Relaxed point defects in Sb2AsS2 (C2/m)

Each is one defect in a periodic cell, named by the atoms that it adds and removes. Nearby atoms may have rearranged, and its site needn't be the most stable one. Unless it was free, the lattice is the bulk crystal's, which may come from another functional.

One interstitial Co atom (As10CoS20Sb20, charge -1, atomic moments summing to 1.8 μB), loosely relaxed in r2SCAN+rVV10:
51
Lattice="10.8852 0 -0.1349 5.4426 -9.8759 -0.0675 -5.3481 0 -11.3475" pbc="T T T"
Sb 0.979 -1.944 -11.028
S 9.503 -7.944 -10.646
S -1.46 -3.872 -10.552
S 4.116 -1.977 -10.6
S -1.471 -0.089 -10.582
S 4.068 -5.897 -10.534
Sb 7 -3.89 -10.367
Sb -3.903 -0.049 -10.261
Sb 7.115 -7.851 -10.211
Sb 1.676 -5.941 -10.114
Co 2.443 -1.949 -9.126
S 7.36 -5.932 -8.471
S 7.286 -1.962 -8.48
S 7.387 -9.796 -8.381
S 1.895 -7.887 -8.394
S 1.928 -3.974 -8.307
Sb 9.762 -9.852 -7.684
Sb 4.297 -7.895 -7.678
Sb 9.771 -5.949 -7.72
Sb -1.182 -1.968 -7.693
Sb 4.327 -3.989 -7.609
As 9.466 -3.927 -5.972
As 9.48 -7.871 -5.865
As 4.037 -5.971 -5.803
As 4.026 -1.982 -5.803
As -1.43 -0.018 -5.828
As 7.055 -7.888 -5.665
As 1.603 -5.953 -5.603
As 7.061 -3.951 -5.631
As 1.602 -1.969 -5.564
As 7.051 -0.005 -5.609
Sb 12.201 -7.885 -3.888
Sb 6.749 -9.846 -3.835
Sb 6.757 -5.938 -3.836
Sb 1.308 -3.978 -3.778
Sb 6.808 -1.986 -3.792
S 9.149 -9.808 -3.126
S 9.134 -5.95 -3.1
S 3.699 -4.05 -3.088
S 9.211 -1.998 -3.089
S 3.713 -7.892 -3.027
Sb 9.359 -7.846 -1.333
Sb 3.932 -5.981 -1.273
Sb 3.823 -1.976 -1.174
Sb 9.475 -3.836 -1.096
Sb 9.496 -0.111 -1.132
S 7.023 -0.017 -1.093
S 12.414 -5.929 -0.97
S 7.014 -3.921 -1.024
S 6.956 -7.874 -0.909
S 1.275 -1.955 -0.798

One interstitial Co atom (As10CoS20Sb20, atomic moments summing to 1.1 μB), loosely relaxed in r2SCAN+rVV10:
51
Lattice="10.8852 0 -0.1349 5.4426 -9.8759 -0.0675 -5.3481 0 -11.3475" pbc="T T T"
S 9.421 -7.865 -10.666
S 3.958 -5.971 -10.617
S 4 -2.008 -10.56
S -1.463 -4.015 -10.535
S -1.442 -0.001 -10.549
Sb 1.528 -6.091 -10.351
Sb -3.853 -0.162 -10.414
Sb 6.992 -7.876 -10.293
Sb 6.988 -4.078 -10.29
Sb 1.582 -1.921 -10.326
S 7.336 -9.829 -8.496
S 7.086 -5.948 -8.527
S 7.277 -2 -8.548
S 1.873 -7.838 -8.341
S 1.845 -3.69 -8.189
Sb 9.749 -9.839 -7.778
Sb 9.748 -5.886 -7.787
Co 1.356 -5.711 -7.834
Sb 4.309 -7.905 -7.666
Sb -1.212 -1.954 -7.693
Sb 4.31 -3.892 -7.64
As 9.484 -7.856 -5.96
As 9.444 -3.918 -5.984
As 4.128 -5.917 -5.828
As 4.028 -1.906 -5.842
As -1.453 -0.026 -5.813
As 7.037 -3.957 -5.669
As 7.01 -0.019 -5.697
As 7.065 -7.875 -5.632
As 1.601 -1.899 -5.636
As 1.712 -5.919 -5.548
Sb 12.116 -7.939 -3.956
Sb 6.721 -1.981 -3.859
Sb 6.762 -9.845 -3.815
Sb 6.738 -5.911 -3.824
Sb 1.237 -3.873 -3.84
S 9.135 -5.91 -3.087
S 9.115 -2.008 -3.107
S 3.734 -0.063 -3.065
S 3.628 -7.968 -3.032
S 3.621 -3.931 -3.047
Sb 9.376 -7.938 -1.297
Sb 9.325 -0.044 -1.337
S 6.947 -8.034 -1.155
Sb 9.345 -3.997 -1.18
Sb 3.928 -2.04 -1.247
Sb 3.881 -5.972 -1.112
S 12.337 -5.937 -1.008
S 6.918 -0.054 -0.97
S 6.917 -3.956 -0.868
S 1.485 -1.956 -0.912

One interstitial Co atom (As10CoS20Sb20, charge +2, atomic moments summing to 2.6 μB), relaxed in r2SCAN+rVV10:
51
Lattice="10.8852 0 -0.1349 5.4426 -9.8759 -0.0675 -5.3481 0 -11.3475" pbc="T T T"
S 9.46 -7.9 -10.698
Sb 1.608 -5.968 -10.652
S 4.017 -5.942 -10.645
S -1.424 -3.961 -10.567
S 4.019 -1.994 -10.594
S -1.432 -0.005 -10.545
Sb 7.046 -7.922 -10.374
Sb 7.043 -4.009 -10.374
Sb 1.608 -1.891 -10.282
Sb -3.843 -0.17 -10.252
S 7.307 -9.851 -8.506
S 7.285 -5.921 -8.537
S 7.291 -1.996 -8.515
S 1.916 -7.972 -8.351
S 1.914 -3.842 -8.295
Co 1.255 -5.908 -7.89
Sb 9.718 -9.872 -7.787
Sb 9.585 -5.926 -7.657
Sb -1.185 -1.966 -7.66
Sb 4.319 -7.923 -7.615
Sb 4.338 -3.915 -7.603
As 9.398 -7.934 -5.924
As 9.392 -3.907 -5.938
As 4.09 -5.922 -5.803
As 3.998 -1.912 -5.835
As -1.457 -0.048 -5.775
As 7.003 -0.021 -5.689
As 6.984 -7.895 -5.644
As 6.984 -3.935 -5.648
As 1.572 -1.924 -5.622
As 1.688 -5.913 -5.499
Sb 12.128 -7.956 -3.923
Sb 6.685 -9.867 -3.84
Sb 6.718 -5.916 -3.835
Sb 1.246 -3.864 -3.792
Sb 6.681 -1.962 -3.847
S 9.089 -9.86 -3.107
S 9.131 -5.926 -3.117
S 9.075 -1.995 -3.09
S 3.633 -7.938 -3.047
S 3.631 -3.927 -3.049
Sb 9.404 -7.912 -1.309
Sb 9.405 -3.951 -1.294
Sb 9.363 -0.006 -1.262
Sb 3.875 -5.935 -1.236
Sb 3.93 -1.982 -1.191
S 6.942 -7.872 -0.998
S 12.348 -5.922 -1.027
S 6.95 -3.969 -0.964
S 1.488 -1.953 -0.869
S 6.93 -0.024 -0.921
